Relaxed crystal structures

ReTe2 (P-1), relaxed in HSE06+D3:
{"group": "P-1", "cell": {"a": 6.931, "b": 7.037, "c": 7.067, "alpha": 70.33, "beta": 76.33, "gamma": 60.99}, "sites": [["Re", "2i", 0.0119, 0.2968, 0.0038], ["Re", "2i", 0.424, 0.3222, 0.0119], ["Te", "2i", 0.1117, 0.3528, 0.3103], ["Te", "2i", 0.1668, 0.8448, 0.1943], ["Te", "2i", 0.3393, 0.689, 0.7285], ["Te", "2i", 0.3807, 0.1245, 0.7757]]}

Bi4SnTe7 (P-3m1), relaxed in HSE06+D3:
{"group": "P-3m1", "cell": {"a": 4.337, "c": 23.595}, "sites": [["Bi", "2d", "1/3", "2/3", 0.1628], ["Bi", "2d", "1/3", "2/3", 0.4153], ["Sn", "1a", 0, 0, 0], ["Te", "1b", 0, 0, 0.5], ["Te", "2c", 0, 0, 0.2345], ["Te", "2d", "1/3", "2/3", 0.6566], ["Te", "2d", "1/3", "2/3", 0.9226]]}

LuBiTe3 (R3m), relaxed in HSE06+D3:
{"group": "R3m", "cell": {"a": 4.244, "c": 30.206}, "sites": [["Lu", "3a", 0, 0, 0], ["Bi", "3a", 0, 0, 0.2001], ["Te", "3a", 0, 0, 0.3868], ["Te", "3a", 0, 0, 0.6057], ["Te", "3a", 0, 0, 0.8106]]}

Bi2Sn2Te5 (P-3m1), relaxed in HSE06+D3:
{"group": "P-3m1", "cell": {"a": 4.359, "c": 17.188}, "sites": [["Bi", "2c", 0, 0, 0.3285], ["Sn", "2d", "1/3", "2/3", 0.1066], ["Te", "1a", 0, 0, 0], ["Te", "2d", "1/3", "2/3", 0.4263], ["Te", "2d", "1/3", "2/3", 0.7883]]}

InSiTe3 (P-31m), relaxed in HSE06+D3:
{"group": "P-31m", "cell": {"a": 6.966, "c": 6.915}, "sites": [["In", "2c", "1/3", "2/3", 0], ["Si", "2e", 0, 0, 0.1657], ["Te", "6k", 0.3409, 0, 0.272]]}
